Relaxed structures: amorphous Ti55Al26La19

A learned potential made each cell by melting and quenching, and DFT then relaxed it at 0 K.

A cell of the glass, with its volume free (Al25La19Ti54), relaxed in r2SCAN:
98
Lattice="12.7209 0 0 0 12.7209 0 0 0 12.7209" pbc="T T T"
Ti 1.259 4.258 0.106
Ti 6.613 4.355 0.141
Al 11.842 11.693 0.251
La 10.39 8.548 0.468
Ti 3.702 6.027 0.598
Ti 4.552 10.208 0.628
La 7.152 11.545 0.642
Ti 12.532 1.76 0.665
Al 4.039 3.276 0.656
Ti 5.976 7.624 1.074
Al 0.852 6.649 1.24
Al 6.273 1.925 1.267
La 10.787 4.715 1.556
Ti 2.278 1.444 1.748
Ti 7.977 6.248 2.062
Al 2.604 11.332 2.244
Ti 9.934 11.59 2.151
Ti 5.491 5.149 2.392
Ti 2.252 4.203 2.532
Al 4.825 0.028 2.555
Al 10.4 1.553 2.577
Ti 7.976 3.479 2.679
Ti 7.926 9.195 2.694
Ti 0.116 12.53 2.665
Ti 7.698 0.221 2.893
La 3.214 8.102 2.911
La 12.548 9.408 3.07
Ti 5.352 10.221 3.346
Al 0.216 2.424 3.428
Ti 4.49 2.615 3.441
Al 9.95 7.505 3.53
La 12.543 5.57 4.032
Ti 2.451 0.63 4.281
Ti 6.022 7.194 4.252
Ti 10.158 10.208 4.488
Ti 3.568 5.453 4.565
Al 10.049 3.189 4.689
Ti 9.441 0.302 4.828
Ti 7.14 1.889 4.787
Al 6.095 4.429 4.81
Ti 8.537 5.461 4.843
Ti 7.499 11.044 4.947
Ti 2.352 3.191 5.189
Ti 5.175 12.54 5.249
Ti 8.159 8.519 5.411
Al 1.18 7.722 5.712
La 2.447 10.612 5.665
La 12.213 0.272 5.905
Al 5.446 9.51 5.995
Ti 4.7 2.381 6.11
La 10.741 7.1 6.54
Al 12.155 9.832 6.587
La 12.647 3.623 6.714
Ti 3.689 7.515 6.66
Ti 9.611 11.06 6.837
Ti 7.383 0.153 7.019
Ti 9.453 1.843 7.014
Al 7.207 3.514 7.018
Al 2.689 0.781 7.07
Ti 4.739 4.967 7.132
Ti 2.036 5.488 7.253
La 7.013 6.819 7.529
Ti 9.608 4.443 7.699
Al 7.263 10.094 7.783
Ti 4.827 11.666 7.771
Ti 3.286 3.168 8.443
Ti 5.684 1.727 8.463
Ti 11.151 2.526 8.946
La 1.307 8.254 8.871
Ti 4.725 9.151 8.859
Al 1.001 1.793 9.031
Al 11.761 5.493 9.047
Al 9.866 0.027 9.102
Ti 3.91 6.481 9.21
La 0.293 11.528 9.211
La 10.209 8.843 9.267
Ti 8.293 2.512 9.4
Ti 6.265 4.346 9.494
Ti 3.468 0.73 9.841
Ti 1.308 4.367 9.917
La 6.685 12.006 10.196
Al 3.604 10.894 10.733
Ti 12.014 0.81 10.944
Ti 3.877 4.267 10.861
La 9.093 5.465 10.924
Ti 5.722 2.231 11.126
La 7.405 8.794 11.085
Ti 11.827 3.514 11.323
Al 5.759 6.271 11.286
Al 2.108 6.501 11.325
Al 9.855 11.269 11.362
Al 12.246 6.36 11.51
Ti 4.162 8.311 11.506
Ti 2.064 2.134 11.639
La 9.138 1.663 12.41
La 1.346 9.368 12.446
Ti 1.684 12.402 12.466
Ti 4.225 0.449 12.614

A cell of the glass, with its volume free (Al27La19Ti56), relaxed in r2SCAN:
102
Lattice="12.8354 0 0 0 12.8354 0 0 0 12.8354" pbc="T T T"
Ti 1.489 2.649 0.288
Ti 1.434 12.615 0.271
La 7.092 7.063 0.678
Al 11.658 3.407 0.763
La 1.185 9.338 0.818
Ti 4.878 0.755 1.061
Ti 8.725 3.49 1.166
Ti 3.525 11.213 1.175
Ti 6.539 11.252 1.229
Al 11.861 11.663 1.312
Al 9.281 11.293 1.503
Ti 10.015 1.1 1.799
Al 4.983 9.007 1.909
Ti 7.126 1.152 2.139
Ti 3.692 3.201 2.163
Al 12.716 1.228 2.364
La 11.506 6.161 2.414
Ti 2.568 0.978 2.518
Ti 6.22 3.959 2.486
La 3.351 6.294 2.572
Ti 0.894 3.759 2.874
Ti 1.144 11.568 2.991
La 8.725 8.625 3.19
Ti 10.831 3.344 3.326
Al 4.997 12.076 3.317
Al 8.712 5.214 3.394
Ti 8.444 2.541 3.693
La 0.604 8.112 3.79
Al 6.324 6.414 3.934
Ti 3.131 9.837 3.935
Ti 11.237 11.224 3.939
Ti 4.985 1.88 4.084
La 8.148 12.033 4.409
Ti 4.364 4.512 4.878
La 5.661 9.358 4.865
Ti 10.451 1.085 5.047
Ti 2.409 2.461 4.963
Ti 2.841 12.392 4.974
Ti 0.262 0.533 5.117
Ti 1.501 5.085 5.402
Ti 11.365 5.922 5.355
Al 12.438 3.187 5.462
Al 7.044 4.4 5.462
Ti 11.102 8.736 5.472
Al 0.63 10.683 5.533
Ti 8.765 6.972 5.6
Al 3.245 7.209 5.633
Ti 7.038 1.713 5.848
Ti 9.596 3.555 5.965
Ti 4.961 12.684 6.149
Ti 11.211 11.784 6.781
Ti 4.561 2.463 6.887
Ti 0.564 6.95 7.041
La 8.665 10.207 6.95
Al 2.158 0.847 7.176
La 6.18 6.993 7.3
La 3.136 9.995 7.31
Al 9.135 0.733 7.498
Ti 11.934 1.465 7.532
Ti 11.731 4.647 7.641
Ti 10.706 7.356 7.672
Al 12.621 9.427 7.718
Ti 1.235 3.273 7.822
Ti 8.943 5.349 7.766
Ti 6.936 3.451 8.031
Ti 6.375 0.596 8.204
Ti 0.591 11.866 8.289
La 3.703 5.392 8.431
Ti 9.771 3.018 8.839
La 5.913 10.428 8.98
Ti 3.829 0.251 9.156
Ti 0.738 5.51 9.446
Ti 10.86 10.483 9.454
Ti 11.002 0.569 9.847
Al 5.103 2.578 9.932
Al 12.11 7.877 9.947
Ti 8.571 12.083 9.887
Al 10.738 5.472 10.005
La 2.25 8.675 9.959
La 8.668 8.136 10.119
Al 7.714 1.798 10.214
Ti 1.162 0.785 10.285
Ti 12.26 3.141 10.367
Al 2.206 3.305 10.408
Al 5.407 7.568 10.564
La 7.516 4.968 10.736
Al 0.135 11.114 11.029
Ti 2.985 11.499 11.086
Ti 5.829 12.609 11.286
Ti 9.831 2.581 11.72
Ti 3.414 1.271 11.821
Ti 10.461 11.748 11.878
Ti 8.029 10.463 11.967
Al 5.28 9.887 12.052
La 4.265 4.775 12.247
Al 12.031 1.112 12.362
La 0.722 5.847 12.352
Ti 8.244 0.328 12.546
Al 6.447 2.525 12.57
Al 10.09 5.399 12.556
Al 3.773 7.845 12.658
La 10.748 8.635 12.739

A cell of the glass, with its volume free (Al25La19Ti54), relaxed in r2SCAN:
98
Lattice="12.664 0 0 0 12.664 0 0 0 12.664" pbc="T T T"
La 3.532 6.651 0.129
Ti 4.597 9.462 0.119
La 7.009 5.036 0.296
Ti 9.804 11.792 0.422
La 9.55 2.712 0.564
Al 1.812 9.403 0.636
Ti 5.371 12.184 0.72
Ti 9.813 6.88 0.893
Al 6.045 2.009 1.047
Ti 3.929 3.772 0.966
Ti 11.039 9.367 1.275
La 12.649 12.038 1.263
Ti 3.21 1.276 1.506
La 0.258 6.623 1.507
La 0.362 3.358 1.744
Al 5.873 7.778 1.781
Ti 8.347 8.965 1.779
Al 3.24 11.118 2.186
Ti 7.748 12.207 2.292
Al 5.828 10.237 2.548
Al 10.198 0.705 2.847
Al 10.17 5.023 2.801
Ti 3.395 8.2 2.894
Al 5.124 5.609 2.953
Ti 2.464 5.22 3.111
Ti 5.144 0.519 3.229
Ti 7.836 6.537 3.18
Ti 10.369 10.791 3.566
La 7.512 3.016 3.682
Ti 10.04 7.96 3.701
Ti 4.128 3.164 3.884
La 0.571 9.775 3.991
La 1.686 0.768 4.051
Al 7.942 9.852 4.421
Ti 5.758 7.947 4.596
La 11.372 2.781 4.794
La 12.556 6.206 4.826
Ti 6.53 5.476 5.292
Al 9.339 5.454 5.293
La 4.766 11.048 5.322
Al 1.922 3.609 5.389
Ti 3.7 5.765 5.354
La 8.407 0.208 5.704
Al 5.351 1.499 5.84
Ti 10.413 9.604 6.024
La 2.516 8.372 6.122
Ti 11.773 12.129 6.064
Ti 8.112 7.773 6.258
Ti 2.92 1.337 6.834
Ti 10.963 7.095 6.895
Al 1.735 11.518 6.946
Ti 4.197 3.912 7.08
Ti 0.257 1.997 7.223
La 7.422 3.375 7.258
Ti 10.642 3.992 7.301
Ti 7.696 10.298 7.399
Ti 5.716 6.446 7.475
Ti 0.731 4.699 7.578
Al 5.325 9.057 7.618
Ti 10.342 1.35 7.949
Ti 5.208 11.929 7.902
Ti 8.726 5.878 8.053
Al 10.174 11.354 8.114
Ti 12.464 9.923 8.222
Al 3.053 6.061 8.301
Al 0.608 7.284 8.32
Ti 4.855 1.858 8.847
Ti 12.616 12.637 8.839
Ti 9.967 8.736 8.876
Al 7.616 0.755 9.043
Ti 2.295 2.82 9.058
Al 11.282 5.678 9.232
Ti 7.419 8.186 9.244
Ti 2.858 0.044 9.358
Ti 11.906 2.99 9.519
La 2.74 9.36 9.598
Ti 6.845 5.225 9.789
Ti 9.203 3.528 9.87
Ti 4.976 7.303 9.992
Ti 8.233 10.963 10.041
Ti 4.434 4.358 10.232
Ti 5.673 9.918 10.285
Al 10.185 0.826 10.637
Ti 10.953 10.883 10.628
Ti 5.5 12.462 10.601
Al 9.166 6.446 10.791
La 1.594 5.127 10.929
Al 0.824 11.215 10.946
Ti 6.557 2.676 10.965
La 12.302 8.071 11.267
Ti 3.957 1.889 11.563
La 0.671 1.623 11.681
Al 11.219 4.938 11.797
Al 9.353 9.02 11.767
Ti 7.81 0.422 11.94
Ti 6.89 7.863 11.933
Al 3.061 11.821 12.076
Ti 7.229 10.534 12.656

A cell of the glass, with its volume free (Al27La19Ti56), relaxed in r2SCAN:
102
Lattice="12.8451 0 0 0 12.8451 0 0 0 12.8451" pbc="T T T"
Ti 8.919 0.971 0.382
La 2.84 8.627 0.544
Ti 6.582 11.268 0.479
La 8.955 6.145 0.682
La 5.339 4.661 0.808
Al 6.08 8.132 0.755
Ti 10.477 3.138 0.944
Ti 8.548 9.376 1.221
Ti 4.016 12.183 1.276
Al 6.333 1.014 1.439
Ti 11.563 0.564 1.492
La 12.134 8.309 1.452
Ti 1.492 0.965 1.831
Ti 7.905 3.13 1.801
Al 0.949 11.208 1.778
Ti 10.809 10.997 1.902
Ti 1.614 3.496 1.952
Ti 2.085 6.082 2.214
Al 12.118 5.13 2.396
Ti 8.238 11.989 2.478
Ti 4.047 1.864 2.599
Ti 5.41 10.009 2.843
Al 4.706 7.13 2.971
Ti 9.573 1.4 3.071
Ti 7.44 7.894 3.175
Al 9.817 4.092 3.423
Ti 12.106 2.476 3.505
Ti 2.844 12.432 3.625
Ti 5.531 12.572 3.63
Ti 9.897 9.309 3.731
Al 3.903 4.307 3.845
Al 10.101 6.652 3.967
La 2.656 9.3 4.002
Ti 0.027 12.674 3.973
Ti 6.595 2.219 4.051
Ti 1.269 4.703 4.328
Ti 0.08 7.143 4.252
Al 12.438 9.921 4.293
La 7.047 5.331 4.373
Ti 10.355 11.962 4.538
Ti 1.658 1.977 4.575
Ti 7.489 10.265 4.567
Al 7.805 12.838 5.115
Al 4.205 1.459 5.348
Ti 11.566 4.857 5.437
Ti 5.71 8.408 5.387
Ti 3.38 6.566 5.465
Al 8.357 7.931 5.811
Ti 5.034 11.113 5.817
La 9.242 2.571 6.222
Ti 11.825 0.958 6.267
Ti 11.422 7.693 6.281
Ti 1.179 8.845 6.487
Al 9.708 9.93 6.527
Ti 2.878 3.921 6.555
Al 0.97 5.965 6.646
Ti 0.438 3.208 6.808
Ti 12.03 11.047 6.77
La 2.142 12.215 6.756
La 5.585 4.127 6.876
Al 9.5 12.438 7.176
Al 3.86 9.047 7.278
Ti 7.061 10.417 7.379
La 6.248 0.863 7.629
La 9.087 5.374 7.574
Ti 6.379 6.928 7.676
Ti 3.549 6.55 8.337
Ti 11.702 5.731 8.459
Ti 8.56 8.465 8.594
Ti 11.756 2.871 8.704
Al 12.523 0.058 8.824
Ti 0.879 7.493 8.757
Ti 11.324 8.708 8.786
Al 0.743 10.357 8.91
Al 4.71 11.301 8.922
La 2.509 1.811 9.005
Ti 1.23 4.646 9.155
Ti 5.798 8.876 9.285
Ti 10.039 10.713 9.295
Al 7.618 3.231 9.389
Ti 3.025 9.053 9.948
La 9.657 0.944 10.044
Ti 7.327 10.979 10.121
Ti 7.213 5.827 10.241
La 4.504 4.071 10.262
Al 9.753 6.758 10.352
Ti 10.121 4.087 10.48
Al 2.36 6.613 10.766
Al 0.435 8.802 11.073
La 5.909 0.882 11.245
Ti 4.965 7.15 11.168
Ti 7.664 8.519 11.334
La 2.564 11.975 11.274
Ti 10.481 9.04 11.577
Ti 5.118 9.897 11.611
La 0.086 2.394 11.786
La 12.262 11.575 11.795
La 12.358 5.874 11.892
Al 7.952 3.418 11.996
Al 9.138 11.285 12.229
Al 2.392 4.751 12.555
Al 3.266 2.107 12.768

A cell of the glass, with its volume free (Al25La19Ti54), relaxed in r2SCAN:
98
Lattice="12.7362 0 0 0 12.7362 0 0 0 12.7362" pbc="T T T"
La 6.197 9.166 0.248
Ti 8.822 12.444 0.22
Al 6.085 0.019 0.327
La 10.047 6.998 0.293
Ti 2.773 1.756 0.535
La 11.71 11.403 0.484
Al 2.857 4.806 1.132
Ti 10.561 1.964 1.163
Ti 0.568 3.359 1.346
La 3.309 11.578 1.397
La 2.5 8.13 1.556
Al 7.766 1.84 1.763
Al 5.035 6.188 1.768
Al 10.833 4.479 2.008
Ti 0.405 6.016 2.192
Al 12.132 8.606 2.268
Ti 5.05 1.394 2.455
La 8.984 9.688 2.616
La 7.859 5.142 2.933
La 0.213 0.953 2.988
Al 9.713 0.078 3.158
Ti 2.589 3.045 3.23
La 6.689 11.861 3.52
Al 10.709 6.765 3.577
Al 9.788 2.641 3.664
Ti 5.026 3.933 3.67
Ti 2.79 5.845 3.766
La 1.285 10.7 3.798
La 5.064 8.603 3.962
Ti 7.067 2.132 4.491
Ti 0.68 7.533 4.528
La 12.457 4.177 4.752
Al 11.256 9.393 4.767
Ti 4.421 1.599 4.975
Ti 11.77 12.124 5.368
Al 1.75 1.707 5.615
Ti 9.155 11.321 5.562
Ti 3.235 4.103 5.741
Al 5.384 5.912 5.663
La 8.144 7.808 5.667
La 3.67 11.256 5.845
Ti 9.557 1.221 6.006
Ti 3.124 7.831 5.973
Al 11.247 6.973 6.205
La 9.038 4.323 6.311
Al 6.751 10.529 6.52
Ti 6.663 0.741 6.642
Ti 0.744 9.602 6.68
Ti 5.528 3.31 6.888
Ti 1.341 6.095 6.888
Ti 12.137 1.952 7.167
Ti 1.027 12.473 7.288
Ti 10.453 9.503 7.422
Ti 3.696 1.068 7.619
Ti 10.862 12.237 7.775
Ti 1.832 3.408 7.967
Ti 3.743 5.789 7.978
Al 11.727 4.882 8.076
Al 6.864 5.647 8.092
Ti 8.072 12.456 8.285
Ti 9.418 7.019 8.379
Ti 7.721 2.81 8.535
Ti 12.37 7.818 8.527
La 5.399 8.458 8.541
Ti 2.288 8.167 8.644
Al 5.438 11.585 8.552
Ti 10.133 2.041 8.724
Ti 8.087 9.702 8.897
Ti 2.716 11.315 8.917
Ti 0.007 10.468 9.101
Ti 5.813 1.374 9.239
Ti 4.099 3.425 9.441
Ti 1.396 5.644 9.599
Ti 12.394 0.391 9.679
Ti 2.197 1.321 9.761
Al 12.513 3.09 9.812
Ti 9.426 4.575 10.009
Ti 10.45 8.938 10.062
Ti 9.801 11.772 10.307
Al 11.537 6.229 10.45
Ti 6.718 4.445 10.469
Al 7.831 7.37 10.59
Ti 7.041 11.563 10.848
Ti 4.254 0.029 11.001
Ti 7.751 1.452 11.045
Al 3.669 9.961 11.09
Al 10.419 1.596 11.339
La 4.103 6.5 11.295
Ti 1.946 3.542 11.372
Al 1.65 11.906 11.367
La 0.519 8.807 11.71
Ti 9.039 9.875 12.033
Ti 11.507 4.002 12.121
Ti 0.257 1.507 12.224
Al 0.864 5.811 12.313
Ti 8.769 3.669 12.476
La 5.324 3.219 12.664
Al 7.051 5.931 12.722

A cell of the glass, with its volume free (Al27La19Ti56), relaxed in r2SCAN:
102
Lattice="12.859 0 0 0 12.859 0 0 0 12.859" pbc="T T T"
La 7.551 4.806 0.053
Ti 7.595 0.207 0.433
Ti 9.309 2.287 0.39
Ti 1.389 0.227 0.585
Ti 4.155 11.457 0.665
Ti 10.407 12.649 0.699
La 1.835 3.512 0.842
Ti 11.146 4.516 0.803
Ti 11.244 8.338 0.929
Ti 0.307 6.424 0.959
Al 3.145 8.611 1.15
La 6.102 9.493 1.228
Ti 12.444 11.13 1.704
La 6.109 2.514 1.758
Ti 11.675 1.794 2.16
La 4.886 6.142 2.277
Ti 0.701 8.687 2.281
La 8.789 10.503 2.32
Ti 2.241 11.07 2.273
Ti 3.382 0.83 2.406
La 9.173 6.891 2.481
Ti 8.951 0.807 2.742
Al 9.565 3.513 2.776
Al 12.272 4.273 3.244
Ti 0.801 0.195 3.31
Ti 11.714 6.838 3.619
Al 11.346 9.522 3.616
Al 7.369 4.762 3.652
La 5.811 12.225 3.715
Ti 11.07 12.469 3.822
La 1.947 6.348 3.907
Ti 3.694 9.346 3.944
Al 6.747 7.997 4.105
La 1.897 2.809 4.523
Ti 0.957 10.436 4.514
Al 10.055 4.859 4.936
Ti 11.467 2.244 4.985
La 5.107 2.714 4.976
Ti 2.916 12.346 5.011
Al 8.85 11.899 5.197
Ti 9.39 8.885 5.535
La 8.302 2.288 5.629
Al 4.563 7.32 5.553
Ti 12.453 8.225 5.75
Al 0.299 12.849 5.956
Ti 12.639 5.031 6.055
Ti 11.27 10.849 6.056
La 6.455 9.938 6.474
La 7.204 5.715 6.574
Al 2.234 8.022 6.615
Ti 3.621 10.285 6.648
Al 10.512 6.664 6.743
Al 4.856 12.799 7.009
Ti 7.47 0.305 7.105
Ti 10.576 0.573 7.16
Ti 0.816 10.28 7.233
Ti 0.177 2.389 7.268
Ti 10.452 3.68 7.449
Al 3.125 1.839 7.451
La 2.828 4.986 7.503
Ti 8.833 10.695 7.674
Ti 11.081 9.164 8.009
Al 8.525 8.045 8.106
Ti 6.013 2.479 8.18
Ti 2.473 12.135 8.278
Ti 0.212 7.309 8.456
Ti 12.779 12.652 8.691
Al 12.726 4.551 8.775
La 4.901 7.39 8.813
Al 8.832 1.837 8.871
Ti 2.468 9.28 9.104
Al 4.815 10.867 9.161
Al 7.918 4.246 9.298
Ti 10.523 6.114 9.395
Ti 11.624 2.087 9.474
Ti 10.449 11.564 9.605
Ti 7.362 12.279 9.596
Ti 4.643 0.708 9.71
Ti 0.159 10.25 10.006
Ti 7.038 9.429 10.219
Al 7.895 6.721 10.336
La 1.757 2.202 10.37
Ti 9.839 8.766 10.389
La 4.982 4.156 10.654
Ti 10.129 3.71 10.884
Ti 6.989 1.901 10.956
Ti 2.601 11.832 11.021
Ti 9.641 0.746 11.178
Al 12.342 7.85 11.174
La 2.446 6.665 11.328
Ti 12.507 5.073 11.412
Ti 12.7 12.517 11.426
Al 4.145 9.474 11.47
Ti 5.865 11.781 11.533
Al 8.609 10.995 11.796
Al 5.713 7.266 11.923
Ti 10.165 6.297 12.011
Al 11.206 10.405 12.074
Al 11.931 2.175 12.315
Al 4.17 1.127 12.39
Ti 8.412 8.25 12.575
Ti 1.128 9.963 12.576
